Relaxed structures: F-43m CdTe(110) on P4/nmm BiOBr(001)

3 cells of CdTe(110) on 6 of BiOBr(001), with [1-1-2] along [100]; the film is strained by +4.2% and −1.8% in the plane and −0.8% along its normal. The learned potential PET-MAD placed the film on the substrate, for up to three pairs of terminations. DFT then relaxed up to 6 Å on each side of the interface, with the rest of the substrate held and the rest of the film rigid, and the same atoms of each slab alone.

The interface (36 Bi, 36 Br, 30 Cd, 36 O and 30 Te atoms), relaxed in r2SCAN+rVV10:
168
Lattice="7.8514 0 0 0 11.7771 0 0 0 60.48" pbc="T T F"
Br 1.959 0.004 7.31
Br 5.885 0.004 7.31
Br 1.959 3.93 7.31
Br 5.885 3.93 7.31
Br 1.959 7.856 7.31
Br 5.885 7.856 7.31
Bi 3.92 1.962 8.903
Bi 7.846 1.962 8.903
Bi 3.92 5.888 8.903
Bi 7.846 5.888 8.903
Bi 3.92 9.814 8.903
Bi 7.846 9.814 8.903
O 3.923 0.003 10.144
O 7.849 0.003 10.144
O 1.96 1.964 10.144
O 5.886 1.964 10.144
O 3.923 3.929 10.144
O 7.849 3.929 10.144
O 1.96 5.89 10.144
O 5.886 5.89 10.144
O 3.923 7.854 10.144
O 7.849 7.854 10.144
O 1.96 9.815 10.144
O 5.886 9.815 10.144
Bi 1.96 0.003 11.39
Bi 5.886 0.003 11.39
Bi 1.96 3.929 11.39
Bi 5.886 3.929 11.39
Bi 1.96 7.854 11.39
Bi 5.886 7.854 11.39
Br 0 1.963 12.931
Br 3.926 1.963 12.931
Br 0 5.889 12.931
Br 3.926 5.889 12.931
Br 0 9.814 12.931
Br 3.926 9.814 12.931
Br 1.963 0 15.484
Br 5.889 0 15.484
Br 1.963 3.926 15.484
Br 5.889 3.926 15.484
Br 1.963 7.851 15.484
Br 5.889 7.851 15.484
Bi 0 1.963 17.032
Bi 3.926 1.963 17.032
Bi 0 5.889 17.032
Bi 3.926 5.889 17.032
Bi 0 9.814 17.032
Bi 3.926 9.814 17.032
O 0 0 18.28
O 3.926 0 18.28
O 1.963 1.963 18.28
O 5.889 1.963 18.28
O 0 3.926 18.28
O 3.926 3.926 18.28
O 1.963 5.889 18.28
O 5.889 5.889 18.28
O 0 7.851 18.28
O 3.926 7.851 18.28
O 1.963 9.814 18.28
O 5.889 9.814 18.28
Bi 1.963 0 19.529
Bi 5.889 0 19.529
Bi 1.963 3.926 19.529
Bi 5.889 3.926 19.529
Bi 1.963 7.851 19.529
Bi 5.889 7.851 19.529
Br 0 1.963 21.077
Br 3.926 1.963 21.077
Br 0 5.889 21.077
Br 3.926 5.889 21.077
Br 0 9.814 21.077
Br 3.926 9.814 21.077
Br 1.963 0 23.63
Br 5.889 0 23.63
Br 1.963 3.926 23.63
Br 5.889 3.926 23.63
Br 1.963 7.851 23.63
Br 5.889 7.851 23.63
Bi 0.004 1.955 25.175
Bi 3.919 1.969 25.175
Bi 3.927 5.889 25.178
Bi 7.848 5.888 25.169
Bi 3.927 9.805 25.173
Bi 7.846 9.819 25.179
O 0 0.002 26.414
O 1.964 1.96 26.416
O 5.888 1.962 26.411
O 0.002 3.928 26.414
O 3.927 3.923 26.412
O 1.959 5.885 26.411
O 5.893 5.89 26.411
O 7.85 7.844 26.412
O 3.923 7.855 26.414
O 1.963 9.817 26.413
O 5.883 9.81 26.414
O 3.923 11.773 26.418
Bi 5.895 3.923 27.65
Bi 1.954 7.849 27.649
Bi 5.876 0.004 27.653
Bi 1.958 3.933 27.662
Bi 5.893 7.85 27.67
Bi 1.971 11.771 27.659
Br 3.955 1.914 29.214
Br 7.84 2.02 29.21
Br 3.922 5.9 29.189
Br 7.838 9.762 29.191
Br 0.017 5.877 29.253
Br 3.907 9.842 29.251
Te 5.528 7.822 32.222
Te 2.815 3.927 32.26
Te 0.292 11.76 32.306
Cd 0.458 2.659 33.006
Cd 3.134 6.598 32.957
Cd 5.753 10.491 32.956
Cd 4.011 2.971 34.614
Cd 6.664 6.909 34.622
Te 4.08 0.092 34.706
Te 6.64 4.034 34.741
Te 1.454 7.945 34.72
Cd 1.451 10.813 34.665
Te 0.164 0.068 36.979
Cd 0.155 2.939 36.981
Te 2.782 3.994 36.979
Cd 2.773 6.864 36.981
Te 5.399 7.919 36.979
Cd 5.39 10.79 36.981
Te 4.09 0.068 39.269
Cd 4.081 2.939 39.271
Te 6.707 3.994 39.269
Cd 6.698 6.864 39.271
Te 1.473 7.919 39.269
Cd 1.464 10.79 39.271
Te 0.164 0.068 41.56
Cd 0.155 2.939 41.561
Te 2.782 3.994 41.56
Cd 2.773 6.864 41.561
Te 5.399 7.919 41.56
Cd 5.39 10.79 41.561
Te 4.09 0.068 43.85
Te 6.707 3.994 43.85
Te 1.473 7.919 43.85
Cd 4.081 2.939 43.852
Cd 6.698 6.864 43.852
Cd 1.464 10.79 43.852
Te 0.164 0.068 46.14
Cd 0.155 2.939 46.142
Te 2.782 3.994 46.14
Cd 2.773 6.864 46.142
Te 5.399 7.919 46.14
Cd 5.39 10.79 46.142
Te 4.09 0.068 48.431
Cd 4.081 2.939 48.432
Te 6.707 3.994 48.431
Cd 6.698 6.864 48.432
Te 1.473 7.919 48.431
Cd 1.464 10.79 48.432
Te 0.136 0.103 50.684
Te 2.753 4.029 50.684
Te 5.37 7.955 50.684
Cd 0.123 2.984 50.792
Cd 2.74 6.909 50.792
Cd 5.357 10.835 50.792
Cd 4.444 2.622 52.397
Cd 7.061 6.547 52.397
Cd 1.827 10.473 52.397
Te 6.807 3.89 53.183
Te 1.573 7.816 53.183
Te 4.19 11.741 53.183

The strained slab of F-43m CdTe(110) alone (30 Cd and 30 Te atoms), relaxed in r2SCAN+rVV10:
60
Lattice="7.8514 0 0 0 11.7771 0 0 0 34.56" pbc="T T F"
Te 2.883 3.889 6.803
Te 5.501 7.814 6.803
Te 0.266 11.739 6.804
Cd 0.521 2.621 7.592
Cd 3.138 6.547 7.59
Cd 5.754 10.472 7.588
Cd 4.05 2.982 9.193
Cd 6.668 6.908 9.193
Cd 1.435 10.834 9.194
Te 4.064 0.103 9.303
Te 6.679 4.029 9.303
Te 1.446 7.954 9.303
Te 0.165 0.068 11.553
Cd 0.156 2.939 11.555
Te 2.783 3.994 11.553
Cd 2.774 6.865 11.555
Te 5.4 7.92 11.553
Cd 5.391 10.79 11.555
Te 4.091 0.068 13.843
Cd 4.082 2.939 13.845
Te 6.708 3.994 13.843
Cd 6.699 6.865 13.845
Te 1.474 7.92 13.843
Cd 1.465 10.79 13.845
Te 0.165 0.068 16.134
Cd 0.156 2.939 16.136
Te 2.783 3.994 16.134
Cd 2.774 6.865 16.136
Te 5.4 7.92 16.134
Cd 5.391 10.79 16.136
Te 4.091 0.068 18.424
Cd 4.082 2.939 18.426
Te 6.708 3.994 18.424
Cd 6.699 6.865 18.426
Te 1.474 7.92 18.424
Cd 1.465 10.79 18.426
Te 0.165 0.068 20.714
Cd 0.156 2.939 20.716
Te 2.783 3.994 20.714
Cd 2.774 6.865 20.716
Te 5.4 7.92 20.714
Cd 5.391 10.79 20.716
Te 4.091 0.068 23.005
Cd 4.082 2.939 23.007
Te 6.708 3.994 23.005
Cd 6.699 6.865 23.007
Te 1.474 7.92 23.005
Cd 1.465 10.79 23.007
Te 0.137 0.104 25.259
Te 2.754 4.029 25.259
Te 5.371 7.955 25.259
Cd 0.124 2.984 25.367
Cd 2.741 6.91 25.367
Cd 5.358 10.835 25.367
Cd 4.445 2.622 26.971
Cd 7.062 6.548 26.971
Cd 1.828 10.473 26.971
Te 6.808 3.89 27.757
Te 1.573 7.816 27.757
Te 4.191 11.742 27.757
